Relaxed structures from a DFT study of the reaction SiH2Cl2(g) → SiH2Cl* + Cl* (dissociative adsorption) at the two atoms of one dimer (bare Si and bare Si) on otherwise H-covered Si(001)-2×1, with one Sb atom just under the site

They can include metastable forms and reference structures, such as a clean host or a free molecule. Learned potentials proposed many of the starting structures, and made any amorphous part.

A slab (Cl2H48SbSi112, net moment 1 μB), relaxed in r2SCAN+rVV10 with the first 64 atoms held:
163
Lattice="15.3748 0 0 0 15.3748 0 0 0 27.5" pbc="T T F"
H 1.922 0.789 6
H 5.766 0.789 6
H 9.609 0.789 6
H 13.453 0.789 6
H 1.922 3.055 6
H 5.766 3.055 6
H 9.609 3.055 6
H 13.453 3.055 6
H 1.922 4.633 6
H 5.766 4.633 6
H 9.609 4.633 6
H 13.453 4.633 6
H 1.922 6.899 6
H 5.766 6.899 6
H 9.609 6.899 6
H 13.453 6.899 6
H 1.922 8.476 6
H 5.766 8.476 6
H 9.609 8.476 6
H 13.453 8.476 6
H 1.922 10.742 6
H 5.766 10.742 6
H 9.609 10.742 6
H 13.453 10.742 6
H 1.922 12.32 6
H 5.766 12.32 6
H 9.609 12.32 6
H 13.453 12.32 6
H 1.922 14.586 6
H 5.766 14.586 6
H 9.609 14.586 6
H 13.453 14.586 6
Si 1.922 1.922 6.968
Si 5.766 1.922 6.968
Si 9.609 1.922 6.968
Si 13.453 1.922 6.968
Si 1.922 5.766 6.968
Si 5.766 5.766 6.968
Si 9.609 5.766 6.968
Si 13.453 5.766 6.968
Si 1.922 9.609 6.968
Si 5.766 9.609 6.968
Si 9.609 9.609 6.968
Si 13.453 9.609 6.968
Si 1.922 13.453 6.968
Si 5.766 13.453 6.968
Si 9.609 13.453 6.968
Si 13.453 13.453 6.968
Si 0 1.922 8.327
Si 3.844 1.922 8.327
Si 7.687 1.922 8.327
Si 11.531 1.922 8.327
Si 0 5.766 8.327
Si 3.844 5.766 8.327
Si 7.687 5.766 8.327
Si 11.531 5.766 8.327
Si 0 9.609 8.327
Si 3.844 9.609 8.327
Si 7.687 9.609 8.327
Si 11.531 9.609 8.327
Si 0 13.453 8.327
Si 3.844 13.453 8.327
Si 7.687 13.453 8.327
Si 11.531 13.453 8.327
Si 3.879 0.001 9.686
Si 7.657 0.001 9.686
Si 11.567 0 9.682
Si 15.346 -0.001 9.682
Si 3.861 3.84 9.678
Si 7.651 3.843 9.679
Si 11.565 3.843 9.684
Si 15.333 3.844 9.684
Si 3.867 7.692 9.681
Si 7.659 7.685 9.689
Si 11.567 7.689 9.683
Si 15.337 7.688 9.685
Si 3.885 11.529 9.69
Si 7.659 11.532 9.685
Si 11.566 11.531 9.685
Si 15.345 11.531 9.684
Si 1.911 3.84 10.959
Si 9.604 3.826 10.952
Si 1.915 7.693 10.96
Si 9.618 7.711 10.964
Si 1.926 11.529 10.958
Si 9.612 11.524 10.959
Si 1.924 15.372 10.96
Si 9.614 15.371 10.957
Si 5.755 3.815 11.107
Si 13.448 3.85 11.136
Si 5.756 7.72 11.118
Si 13.451 7.693 11.132
Si 5.777 11.52 11.136
Si 13.457 11.53 11.126
Si 5.768 15.37 11.129
Si 13.458 15.37 11.121
Si 9.693 5.762 12.233
Si 1.92 1.92 12.276
Si 9.621 1.915 12.278
Si 1.884 5.766 12.267
Si 1.928 9.612 12.282
Si 9.611 9.618 12.302
Si 9.615 13.449 12.269
Si 1.926 13.45 12.276
Si 5.627 5.759 12.444
Si 5.761 1.916 12.539
Si 13.462 1.917 12.52
Si 13.444 5.777 12.543
Si 13.457 9.613 12.535
Si 5.772 13.448 12.53
Si 13.458 13.451 12.526
Si 5.809 9.612 12.568
Si 0.109 1.919 13.771
Si 3.728 1.92 13.775
Si 7.805 1.886 13.766
Si 11.44 1.911 13.766
Si 0.096 5.771 13.785
Si 3.68 5.763 13.767
Si 11.421 5.796 13.8
Si 0.113 9.611 13.777
Si 3.751 9.614 13.764
Si 7.841 9.552 13.833
Si 11.437 9.616 13.78
Si 0.113 13.449 13.768
Si 3.739 13.449 13.769
Si 7.806 13.439 13.763
Si 11.427 13.448 13.762
Sb 7.761 5.888 13.915
Si 10.68 7.726 14.929
Si 0.701 3.842 14.996
Si 3.11 3.838 14.995
Si 10.869 3.833 14.996
Si 0.739 7.693 14.991
Si 3.139 7.698 14.983
Si 0.722 11.531 14.996
Si 3.132 11.529 14.992
Si 8.408 11.526 14.982
Si 10.818 11.538 14.994
Si 8.417 15.348 14.987
Si 0.718 15.37 14.989
Si 3.126 15.369 14.991
Si 10.824 15.366 14.985
Si 8.472 3.706 15.085
Si 8.325 7.889 15.508
H 13.329 6.382 16.161
H 3.662 0 16.384
H 0.163 3.838 16.389
H 11.42 3.83 16.385
H 3.657 3.858 16.383
H 0.256 7.689 16.401
H 3.681 7.67 16.373
H 0.187 11.536 16.389
H 3.67 11.532 16.384
H 7.883 11.553 16.38
H 11.357 11.561 16.385
H 0.182 15.372 16.382
H 7.876 15.368 16.378
H 11.361 15.372 16.379
H 7.939 3.719 16.477
Si 12.943 6.904 17.487
Cl 13.105 8.946 17.495
H 11.581 6.522 17.894
Cl 14.262 6.13 18.85

A slab (Cl2H48SbSi112, net moment 1 μB), relaxed in r2SCAN+rVV10 with the first 64 atoms held:
163
Lattice="15.3748 0 0 0 15.3748 0 0 0 27.5" pbc="T T F"
H 1.922 0.789 6
H 5.766 0.789 6
H 9.609 0.789 6
H 13.453 0.789 6
H 1.922 3.055 6
H 5.766 3.055 6
H 9.609 3.055 6
H 13.453 3.055 6
H 1.922 4.633 6
H 5.766 4.633 6
H 9.609 4.633 6
H 13.453 4.633 6
H 1.922 6.899 6
H 5.766 6.899 6
H 9.609 6.899 6
H 13.453 6.899 6
H 1.922 8.476 6
H 5.766 8.476 6
H 9.609 8.476 6
H 13.453 8.476 6
H 1.922 10.742 6
H 5.766 10.742 6
H 9.609 10.742 6
H 13.453 10.742 6
H 1.922 12.32 6
H 5.766 12.32 6
H 9.609 12.32 6
H 13.453 12.32 6
H 1.922 14.586 6
H 5.766 14.586 6
H 9.609 14.586 6
H 13.453 14.586 6
Si 1.922 1.922 6.968
Si 5.766 1.922 6.968
Si 9.609 1.922 6.968
Si 13.453 1.922 6.968
Si 1.922 5.766 6.968
Si 5.766 5.766 6.968
Si 9.609 5.766 6.968
Si 13.453 5.766 6.968
Si 1.922 9.609 6.968
Si 5.766 9.609 6.968
Si 9.609 9.609 6.968
Si 13.453 9.609 6.968
Si 1.922 13.453 6.968
Si 5.766 13.453 6.968
Si 9.609 13.453 6.968
Si 13.453 13.453 6.968
Si 0 1.922 8.327
Si 3.844 1.922 8.327
Si 7.687 1.922 8.327
Si 11.531 1.922 8.327
Si 0 5.766 8.327
Si 3.844 5.766 8.327
Si 7.687 5.766 8.327
Si 11.531 5.766 8.327
Si 0 9.609 8.327
Si 3.844 9.609 8.327
Si 7.687 9.609 8.327
Si 11.531 9.609 8.327
Si 0 13.453 8.327
Si 3.844 13.453 8.327
Si 7.687 13.453 8.327
Si 11.531 13.453 8.327
Si 3.881 0 9.686
Si 7.66 0.001 9.685
Si 11.57 0 9.681
Si 15.347 -0.001 9.681
Si 3.859 3.84 9.678
Si 7.657 3.845 9.682
Si 11.569 3.842 9.683
Si 15.331 3.844 9.684
Si 3.86 7.691 9.68
Si 7.661 7.684 9.687
Si 11.566 7.689 9.689
Si 15.33 7.688 9.686
Si 3.883 11.53 9.689
Si 7.661 11.531 9.686
Si 11.569 11.532 9.683
Si 15.342 11.531 9.684
Si 1.909 3.842 10.96
Si 9.613 3.833 10.957
Si 1.908 7.692 10.961
Si 9.611 7.706 10.971
Si 1.924 11.53 10.957
Si 9.617 11.526 10.957
Si 1.925 15.372 10.957
Si 9.618 15.372 10.956
Si 5.755 3.812 11.104
Si 13.449 3.855 11.139
Si 5.756 7.719 11.108
Si 13.45 7.69 11.143
Si 5.776 11.526 11.133
Si 13.456 11.524 11.128
Si 5.772 15.371 11.129
Si 13.46 15.37 11.119
Si 9.731 5.764 12.248
Si 1.923 1.919 12.272
Si 9.629 1.917 12.276
Si 1.874 5.766 12.272
Si 1.919 9.613 12.279
Si 9.644 9.62 12.298
Si 1.927 13.451 12.274
Si 9.622 13.45 12.267
Si 5.605 5.763 12.433
Si 5.765 1.916 12.54
Si 13.463 1.916 12.515
Si 13.436 9.614 12.544
Si 5.774 13.45 12.533
Si 13.459 13.45 12.521
Si 13.427 5.772 12.559
Si 5.784 9.61 12.555
Si 0.111 1.917 13.764
Si 3.73 1.918 13.772
Si 7.813 1.884 13.762
Si 11.446 1.915 13.765
Si 0.084 5.771 13.791
Si 3.669 5.766 13.771
Si 11.425 9.539 13.814
Si 0.102 9.611 13.769
Si 3.737 9.612 13.768
Si 7.829 9.636 13.789
Si 0.113 13.449 13.764
Si 11.433 13.439 13.762
Si 3.739 13.45 13.768
Si 7.813 13.451 13.76
Sb 7.754 5.823 13.891
Si 11.424 5.86 13.852
Si 0.703 3.837 14.991
Si 3.11 3.834 14.991
Si 10.901 3.848 14.992
Si 0.714 7.697 14.998
Si 3.118 7.699 14.989
Si 0.717 11.53 14.989
Si 3.126 11.532 14.99
Si 10.847 11.512 14.982
Si 8.437 11.556 14.991
Si 0.717 15.37 14.985
Si 3.126 15.369 14.99
Si 8.428 15.352 14.986
Si 10.836 15.364 14.981
Si 8.509 3.681 15.095
Si 8.694 7.889 15.115
Si 11.073 7.719 15.303
H 0.182 -0.001 16.379
H 3.663 0 16.383
H 0.183 3.806 16.389
H 11.417 3.804 16.392
H 3.658 3.855 16.379
H 0.216 7.71 16.4
H 3.672 7.673 16.375
H 0.187 11.542 16.384
H 3.665 11.532 16.383
H 7.889 11.56 16.38
H 11.364 11.556 16.382
H 7.884 15.37 16.376
H 11.367 15.37 16.376
H 7.952 3.709 16.478
Cl 13.568 5.814 17.648
Cl 13.452 9.155 18.08
H 11.282 7.311 18.591
Si 12.746 7.349 18.724
H 13.195 7.181 20.118

A slab (Cl2H48SbSi112, net moment 1 μB), relaxed in r2SCAN+rVV10 with the first 64 atoms held:
163
Lattice="15.3748 0 0 0 15.3748 0 0 0 27.5" pbc="T T F"
H 1.922 0.789 6
H 5.766 0.789 6
H 9.609 0.789 6
H 13.453 0.789 6
H 1.922 3.055 6
H 5.766 3.055 6
H 9.609 3.055 6
H 13.453 3.055 6
H 1.922 4.633 6
H 5.766 4.633 6
H 9.609 4.633 6
H 13.453 4.633 6
H 1.922 6.899 6
H 5.766 6.899 6
H 9.609 6.899 6
H 13.453 6.899 6
H 1.922 8.476 6
H 5.766 8.476 6
H 9.609 8.476 6
H 13.453 8.476 6
H 1.922 10.742 6
H 5.766 10.742 6
H 9.609 10.742 6
H 13.453 10.742 6
H 1.922 12.32 6
H 5.766 12.32 6
H 9.609 12.32 6
H 13.453 12.32 6
H 1.922 14.586 6
H 5.766 14.586 6
H 9.609 14.586 6
H 13.453 14.586 6
Si 1.922 1.922 6.968
Si 5.766 1.922 6.968
Si 9.609 1.922 6.968
Si 13.453 1.922 6.968
Si 1.922 5.766 6.968
Si 5.766 5.766 6.968
Si 9.609 5.766 6.968
Si 13.453 5.766 6.968
Si 1.922 9.609 6.968
Si 5.766 9.609 6.968
Si 9.609 9.609 6.968
Si 13.453 9.609 6.968
Si 1.922 13.453 6.968
Si 5.766 13.453 6.968
Si 9.609 13.453 6.968
Si 13.453 13.453 6.968
Si 0 1.922 8.327
Si 3.844 1.922 8.327
Si 7.687 1.922 8.327
Si 11.531 1.922 8.327
Si 0 5.766 8.327
Si 3.844 5.766 8.327
Si 7.687 5.766 8.327
Si 11.531 5.766 8.327
Si 0 9.609 8.327
Si 3.844 9.609 8.327
Si 7.687 9.609 8.327
Si 11.531 9.609 8.327
Si 0 13.453 8.327
Si 3.844 13.453 8.327
Si 7.687 13.453 8.327
Si 11.531 13.453 8.327
Si 3.88 0.001 9.686
Si 7.66 0.001 9.686
Si 11.57 0 9.68
Si 15.347 -0.001 9.681
Si 3.86 3.84 9.678
Si 7.656 3.845 9.683
Si 11.568 3.842 9.682
Si 15.332 3.844 9.684
Si 3.862 7.691 9.68
Si 7.66 7.684 9.687
Si 11.565 7.689 9.688
Si 15.331 7.688 9.685
Si 3.883 11.529 9.69
Si 7.661 11.531 9.687
Si 11.569 11.532 9.682
Si 15.343 11.531 9.684
Si 1.91 3.841 10.959
Si 9.611 3.833 10.956
Si 1.91 7.692 10.959
Si 9.61 7.707 10.971
Si 1.925 11.529 10.958
Si 9.616 11.527 10.956
Si 1.925 15.372 10.959
Si 9.619 15.372 10.956
Si 5.755 3.814 11.107
Si 13.448 3.853 11.136
Si 5.757 7.718 11.111
Si 13.45 7.691 11.139
Si 5.776 11.524 11.136
Si 13.456 11.526 11.126
Si 5.771 15.371 11.129
Si 13.46 15.37 11.12
Si 9.729 5.764 12.249
Si 1.922 1.919 12.275
Si 9.631 1.917 12.275
Si 1.878 5.767 12.268
Si 1.921 9.611 12.279
Si 9.646 9.621 12.297
Si 1.927 13.451 12.275
Si 9.624 13.45 12.267
Si 5.609 5.764 12.44
Si 5.765 1.917 12.542
Si 13.462 1.916 12.515
Si 13.434 9.615 12.539
Si 5.775 13.45 12.533
Si 13.457 13.45 12.521
Si 13.424 5.771 12.55
Si 5.786 9.606 12.56
Si 0.109 1.917 13.766
Si 3.73 1.919 13.774
Si 7.816 1.886 13.76
Si 11.446 1.917 13.767
Si 0.083 5.77 13.777
Si 3.667 5.767 13.775
Si 11.425 5.867 13.847
Si 11.427 9.533 13.814
Si 0.1 9.611 13.764
Si 3.736 9.61 13.773
Si 7.834 9.637 13.792
Si 0.112 13.45 13.764
Si 11.432 13.437 13.765
Si 3.74 13.45 13.769
Si 7.814 13.451 13.758
Sb 7.759 5.823 13.903
Si 0.698 3.842 14.989
Si 3.106 3.835 14.993
Si 10.905 3.854 14.993
Si 0.698 7.694 14.994
Si 3.106 7.698 14.995
Si 0.716 11.529 14.987
Si 3.125 11.532 14.991
Si 10.848 11.507 14.983
Si 8.437 11.559 14.994
Si 0.717 15.37 14.986
Si 3.125 15.369 14.991
Si 8.428 15.353 14.985
Si 10.836 15.365 14.982
Si 8.512 3.676 15.102
Si 8.725 7.893 15.106
Si 11.109 7.717 15.323
H 3.661 0 16.384
H 0.166 3.833 16.383
H 11.435 3.821 16.389
H 3.652 3.858 16.382
H 0.167 7.695 16.388
H 3.657 7.671 16.383
H 0.183 11.534 16.381
H 3.662 11.532 16.384
H 11.368 11.548 16.383
H 7.881 11.571 16.379
H 0.181 15.372 16.38
H 7.883 15.372 16.375
H 11.366 15.371 16.377
H 7.947 3.685 16.48
H 6.789 7.836 17.955
Cl 8.989 6.034 18.393
Cl 9.143 9.392 18.53
Si 7.969 7.75 18.833
H 7.611 7.705 20.261
